Relaxed structures: Pm-3m K3OI(110) on P63/mmc MoTe2(0001)

3 cells of K3OI(110) on 11 of MoTe2(0001), with [1-11] along [5-4-10]; the film is strained by +4.3% and −2.1% in the plane and −0.7% along its normal. The learned potential PET-MAD placed the film on the substrate, for up to three pairs of terminations. DFT then relaxed up to 6 Å on each side of the interface, with the rest of the substrate held and the rest of the film rigid, and the same atoms of each slab alone.

The interface (15 I, 45 K, 44 Mo, 15 O and 88 Te atoms), relaxed in r2SCAN+rVV10:
207
Lattice="-1.7729 9.2123 0 -12.4104 -3.0708 0 0 0 60.48" pbc="T T F"
Te -10.642 -2.047 7.514
Te -12.415 1.024 7.514
Te -8.87 1.024 7.514
Te -5.324 1.024 7.514
Te -1.778 1.024 7.514
Te -10.642 4.094 7.514
Te -7.097 4.094 7.514
Te -3.551 4.094 7.514
Te -8.87 7.165 7.514
Te -5.324 7.165 7.514
Te -1.778 7.165 7.514
Mo -12.417 -1.023 9.303
Mo -8.872 -1.023 9.303
Mo -5.326 -1.023 9.303
Mo -10.644 2.048 9.303
Mo -7.099 2.048 9.303
Mo -3.553 2.048 9.303
Mo -12.417 5.119 9.303
Mo -8.872 5.119 9.303
Mo -5.326 5.119 9.303
Mo -1.78 5.119 9.303
Mo -3.553 8.19 9.303
Te -10.643 -2.047 11.097
Te -12.416 1.024 11.097
Te -8.87 1.023 11.097
Te -5.325 1.024 11.097
Te -1.779 1.024 11.097
Te -10.643 4.094 11.097
Te -7.098 4.094 11.097
Te -3.552 4.094 11.097
Te -8.87 7.165 11.097
Te -5.325 7.165 11.097
Te -1.779 7.165 11.097
Te -12.41 -1.024 14.575
Te -8.865 -1.024 14.575
Te -5.319 -1.024 14.575
Te -10.637 2.047 14.575
Te -7.092 2.047 14.575
Te -3.546 2.047 14.575
Te -12.41 5.118 14.575
Te -8.865 5.118 14.575
Te -5.319 5.118 14.575
Te -1.773 5.118 14.575
Te -3.546 8.189 14.575
Mo -10.637 -2.047 16.37
Mo -12.41 1.024 16.37
Mo -8.865 1.024 16.37
Mo -5.319 1.024 16.37
Mo -1.773 1.024 16.37
Mo -10.637 4.094 16.37
Mo -7.092 4.094 16.37
Mo -3.546 4.094 16.37
Mo -8.865 7.165 16.37
Mo -5.319 7.165 16.37
Mo -1.773 7.165 16.37
Te -12.41 -1.024 18.166
Te -8.865 -1.024 18.166
Te -5.319 -1.024 18.166
Te -10.637 2.047 18.166
Te -7.092 2.047 18.166
Te -3.546 2.047 18.166
Te -12.41 5.118 18.166
Te -8.865 5.118 18.166
Te -5.319 5.118 18.166
Te -1.773 5.118 18.166
Te -3.546 8.189 18.166
Te -10.637 -2.047 21.695
Te -12.41 1.024 21.695
Te -8.865 1.024 21.695
Te -5.319 1.024 21.695
Te -1.773 1.024 21.695
Te -10.637 4.094 21.695
Te -7.092 4.094 21.695
Te -3.546 4.094 21.695
Te -8.865 7.165 21.695
Te -5.319 7.165 21.695
Te -1.773 7.165 21.695
Mo -12.41 -1.024 23.49
Mo -8.865 -1.024 23.49
Mo -5.319 -1.024 23.49
Mo -10.637 2.047 23.49
Mo -7.092 2.047 23.49
Mo -3.546 2.047 23.49
Mo -12.41 5.118 23.49
Mo -8.865 5.118 23.49
Mo -5.319 5.118 23.49
Mo -1.773 5.118 23.49
Mo -3.546 8.189 23.49
Te -10.637 -2.047 25.285
Te -12.41 1.024 25.285
Te -8.865 1.024 25.285
Te -5.319 1.024 25.285
Te -1.773 1.024 25.285
Te -10.637 4.094 25.285
Te -7.092 4.094 25.285
Te -3.546 4.094 25.285
Te -8.865 7.165 25.285
Te -5.319 7.165 25.285
Te -1.773 7.165 25.285
Te -5.323 -1.04 28.748
Te -12.411 -1.04 28.777
Te -8.871 -1.033 28.769
Te -10.648 2.029 28.763
Te -7.106 2.039 28.757
Te -3.553 2.021 28.766
Te -12.42 5.098 28.773
Te -8.873 5.098 28.766
Te -5.323 5.109 28.767
Te -1.768 5.101 28.76
Te -3.55 8.176 28.76
Mo -5.351 0.994 30.549
Mo -3.539 4.08 30.545
Mo -8.856 7.154 30.548
Mo -10.637 -2.067 30.566
Mo -12.411 1.014 30.569
Mo -8.875 1.026 30.561
Mo -1.773 0.995 30.565
Mo -10.646 4.063 30.563
Mo -7.098 4.077 30.56
Mo -1.795 7.141 30.562
Mo -5.326 7.17 30.558
Te -8.847 -1.024 32.325
Te -3.581 2.019 32.303
Te -12.425 5.078 32.333
Te -8.881 5.113 32.332
Te -5.302 5.113 32.32
Te -12.407 -1.04 32.352
Te -5.326 -1.04 32.356
Te -10.641 2.029 32.368
Te -7.102 2.034 32.355
Te -1.782 5.099 32.354
Te -3.557 8.171 32.363
K -10.003 -2.408 35.29
K -2.134 2.687 35.293
K -7.012 4.587 35.291
K -6.649 -1.306 36.26
K -11.348 0.838 36.344
K -3.699 5.882 36.258
O -9.211 -0.688 36.838
I -0.589 -0.004 36.836
I -5.244 2.019 36.799
I -10.059 4.14 36.821
O -6.265 6.405 36.794
O -1.505 4.433 36.862
K -3.706 -0.861 38.374
K -8.398 1.229 38.381
K -13.169 3.293 38.408
K -9.874 -2.316 38.69
K -2.198 2.791 38.69
K -6.918 4.824 38.676
K -0.629 -0.151 40.365
K -5.351 1.884 40.351
K -10.08 3.947 40.359
I -6.786 -1.612 40.456
I -11.517 0.446 40.46
O -2.977 0.899 40.462
O -7.699 2.951 40.455
O -12.429 5.007 40.47
I -3.843 5.558 40.462
K -9.914 -2.417 42.249
K -3.709 -0.882 42.249
K -8.436 1.166 42.249
K -2.231 2.701 42.249
K -13.164 3.213 42.249
K -6.959 4.748 42.249
K -6.811 -1.649 44.094
O -9.175 -0.626 44.094
I -0.606 -0.114 44.094
K -11.539 0.398 44.094
I -5.334 1.933 44.094
I -10.062 3.981 44.094
O -1.492 4.492 44.094
K -3.856 5.516 44.094
O -6.22 6.54 44.094
K -9.914 -2.417 45.94
K -3.709 -0.882 45.94
K -8.436 1.166 45.94
K -2.231 2.701 45.94
K -13.164 3.213 45.94
K -6.959 4.748 45.94
I -6.811 -1.649 47.785
K -0.606 -0.114 47.785
I -11.539 0.398 47.785
O -2.97 0.91 47.785
K -5.334 1.933 47.785
O -7.698 2.957 47.785
K -10.062 3.981 47.785
O -12.425 5.004 47.785
I -3.856 5.516 47.785
K -9.886 -2.347 49.484
K -2.204 2.771 49.484
K -6.932 4.818 49.484
K -3.663 -0.757 49.786
K -8.39 1.29 49.786
K -13.118 3.337 49.786
O -9.211 -0.702 51.378
O -1.528 4.416 51.378
O -6.256 6.463 51.378
K -6.653 -1.273 51.474
I -0.55 0.064 51.484
K -11.381 0.774 51.474
I -5.277 2.111 51.484
I -10.005 4.158 51.484
K -3.698 5.892 51.474
K -9.888 -2.35 52.982
K -2.206 2.768 52.982
K -6.934 4.815 52.982

The strained slab of Pm-3m K3OI(110) alone (15 I, 45 K and 15 O atoms), relaxed in r2SCAN+rVV10:
75
Lattice="-1.7729 9.2123 0 -12.4104 -3.0708 0 0 0 32" pbc="T T F"
K -9.913 -2.387 7.142
K -2.23 2.73 7.142
K -6.958 4.772 7.143
K -6.664 -1.302 8.62
I -0.567 0.045 8.612
K -11.393 0.751 8.622
I -5.295 2.084 8.609
I -10.023 4.137 8.611
K -3.708 5.872 8.618
O -9.223 -0.731 8.711
O -1.542 4.388 8.71
O -6.267 6.431 8.709
K -3.68 -0.795 10.34
K -8.408 1.256 10.335
K -13.139 3.302 10.34
K -9.895 -2.349 10.611
K -2.221 2.771 10.61
K -6.938 4.814 10.611
I -6.793 -1.596 12.309
K -0.617 -0.121 12.314
I -11.524 0.451 12.309
O -2.984 0.894 12.311
K -5.352 1.909 12.313
O -7.711 2.94 12.31
K -10.077 3.96 12.313
O -12.438 4.988 12.312
I -3.839 5.572 12.309
K -9.922 -2.421 14.152
K -3.716 -0.886 14.152
K -8.444 1.161 14.152
K -2.239 2.697 14.152
K -13.172 3.208 14.152
K -6.967 4.744 14.152
K -6.819 -1.654 15.997
O -9.183 -0.63 15.997
I -0.614 -0.118 15.997
K -11.547 0.394 15.997
I -5.342 1.929 15.997
I -10.069 3.976 15.997
O -1.5 4.488 15.997
K -3.864 5.511 15.997
O -6.228 6.535 15.997
K -9.922 -2.421 17.842
K -3.716 -0.886 17.842
K -8.444 1.161 17.842
K -2.239 2.697 17.842
K -13.172 3.208 17.842
K -6.967 4.744 17.842
I -6.819 -1.654 19.688
K -0.614 -0.118 19.688
I -11.547 0.394 19.688
O -2.978 0.905 19.688
K -5.342 1.929 19.688
O -7.705 2.953 19.688
K -10.069 3.976 19.688
O -12.433 5 19.688
I -3.864 5.511 19.688
K -9.894 -2.351 21.387
K -2.212 2.767 21.387
K -6.939 4.814 21.387
K -3.67 -0.762 21.688
K -8.398 1.285 21.688
K -13.126 3.333 21.688
O -9.219 -0.706 23.281
O -1.536 4.412 23.281
O -6.264 6.459 23.281
K -6.661 -1.277 23.377
I -0.557 0.059 23.386
K -11.389 0.77 23.377
I -5.285 2.107 23.386
I -10.013 4.154 23.386
K -3.706 5.888 23.377
K -9.896 -2.355 24.884
K -2.214 2.763 24.884
K -6.941 4.81 24.884
